Relaxed surfaces of InYAs (P4/nmm)

Miller indices refer to the conventional cell with roughly a = 4.2 Å, c = 8.4 Å. A slab's termination, or an adsorbate's site, needn't be the most stable one. Unless it was free, the lattice is the bulk crystal's, which may come from another functional.

A (001) slab (2 As, 2 In and 2 Y atoms), relaxed in RPBE with the first 3 atoms held:
6
Lattice="4.2043 0 0 0 4.2043 0 0 0 21.1463" pbc="T T F"
As 1.051 1.051 6.357
Y 3.153 3.153 6.52
Y 1.051 1.051 9.299
As 3.153 3.153 9.456
In 3.153 1.051 12.292
In 1.051 3.153 12.292

A (001) slab with H added as an adsorbate (8 As, 1 H, 8 In and 8 Y atoms), relaxed in RPBE with the first 16 atoms held:
25
Lattice="8.4087 0 0 0 8.4087 0 0 0 21.1463" pbc="T T F"
In 3.153 1.051 6.393
In 7.358 1.051 6.393
In 1.051 3.153 6.393
In 5.255 3.153 6.393
In 3.153 5.255 6.393
In 7.358 5.255 6.393
In 1.051 7.358 6.393
In 5.255 7.358 6.393
Y 1.051 1.051 9.347
Y 5.255 1.051 9.347
As 3.153 3.153 9.264
As 7.358 3.153 9.264
Y 1.051 5.255 9.347
Y 5.255 5.255 9.347
As 3.153 7.358 9.264
As 7.358 7.358 9.264
Y 7.358 7.358 12.137
As 1.029 1.029 12.231
As 5.278 1.029 12.231
Y 7.358 3.153 12.151
As 1.029 5.278 12.231
As 5.278 5.278 12.231
Y 3.153 7.358 12.151
Y 3.153 3.153 12.444
H 3.153 3.153 14.447

A (001) slab with H added as an adsorbate (8 As, 1 H, 8 In and 8 Y atoms), relaxed in RPBE with the first 16 atoms held:
25
Lattice="8.4087 0 0 0 8.4087 0 0 0 21.1463" pbc="T T F"
In 3.153 1.051 6.393
In 7.358 1.051 6.393
In 1.051 3.153 6.393
In 5.255 3.153 6.393
In 3.153 5.255 6.393
In 7.358 5.255 6.393
In 1.051 7.358 6.393
In 5.255 7.358 6.393
Y 1.051 1.051 9.347
Y 5.255 1.051 9.347
As 3.153 3.153 9.264
As 7.358 3.153 9.264
Y 1.051 5.255 9.347
Y 5.255 5.255 9.347
As 3.153 7.358 9.264
As 7.358 7.358 9.264
Y 3.158 3.177 12.105
Y 7.281 3.23 12.127
Y 3.158 7.334 12.105
Y 7.281 7.281 12.127
As 0.92 1.051 12.326
As 5.235 1.051 12.312
As 1.023 5.255 12.32
As 5.202 5.255 12.328
H 2.243 1.051 13.252

A (001) slab with CO added as an adsorbate (8 As, 1 C, 8 In, 1 O and 8 Y atoms), relaxed in RPBE with the first 16 atoms held:
26
Lattice="8.4087 0 0 0 8.4087 0 0 0 21.1463" pbc="T T F"
In 3.153 1.051 6.393
In 7.358 1.051 6.393
In 1.051 3.153 6.393
In 5.255 3.153 6.393
In 3.153 5.255 6.393
In 7.358 5.255 6.393
In 1.051 7.358 6.393
In 5.255 7.358 6.393
Y 1.051 1.051 9.347
Y 5.255 1.051 9.347
As 3.153 3.153 9.264
As 7.358 3.153 9.264
Y 1.051 5.255 9.347
Y 5.255 5.255 9.347
As 3.153 7.358 9.264
As 7.358 7.358 9.264
Y 7.354 3.154 12.126
Y 3.154 7.354 12.126
Y 7.355 7.355 12.132
Y 3.156 3.156 12.18
As 1.04 1.04 12.29
As 5.26 1.041 12.292
As 1.041 5.26 12.292
As 5.26 5.26 12.29
C 2.821 2.821 14.708
O 2.639 2.639 15.825

A (001) slab with CO added as an adsorbate (8 As, 1 C, 8 In, 1 O and 8 Y atoms), relaxed in RPBE with the first 16 atoms held:
26
Lattice="8.4087 0 0 0 8.4087 0 0 0 21.1463" pbc="T T F"
In 3.153 1.051 6.393
In 7.358 1.051 6.393
In 1.051 3.153 6.393
In 5.255 3.153 6.393
In 3.153 5.255 6.393
In 7.358 5.255 6.393
In 1.051 7.358 6.393
In 5.255 7.358 6.393
Y 1.051 1.051 9.347
Y 5.255 1.051 9.347
As 3.153 3.153 9.264
As 7.358 3.153 9.264
Y 1.051 5.255 9.347
Y 5.255 5.255 9.347
As 3.153 7.358 9.264
As 7.358 7.358 9.264
Y 3.153 3.152 12.13
Y 7.358 3.152 12.13
Y 3.153 7.358 12.128
Y 7.358 7.358 12.128
As 1.051 1.05 12.288
As 5.255 1.051 12.291
As 1.051 5.256 12.292
As 5.255 5.255 12.292
C 1.051 4.393 16.843
O 1.051 5.437 17.3

A (001) slab (8 As, 8 In and 8 Y atoms), relaxed in RPBE with the first 16 atoms held:
24
Lattice="8.4087 0 0 0 8.4087 0 0 0 21.1463" pbc="T T F"
In 3.153 1.051 6.393
In 7.358 1.051 6.393
In 1.051 3.153 6.393
In 5.255 3.153 6.393
In 3.153 5.255 6.393
In 7.358 5.255 6.393
In 1.051 7.358 6.393
In 5.255 7.358 6.393
Y 1.051 1.051 9.347
Y 5.255 1.051 9.347
As 3.153 3.153 9.264
As 7.358 3.153 9.264
Y 1.051 5.255 9.347
Y 5.255 5.255 9.347
As 3.153 7.358 9.264
As 7.358 7.358 9.264
Y 3.158 3.158 12.123
Y 7.364 3.157 12.128
Y 3.157 7.364 12.128
Y 7.364 7.364 12.129
As 1.057 1.057 12.29
As 5.258 1.057 12.292
As 1.057 5.258 12.292
As 5.258 5.258 12.292
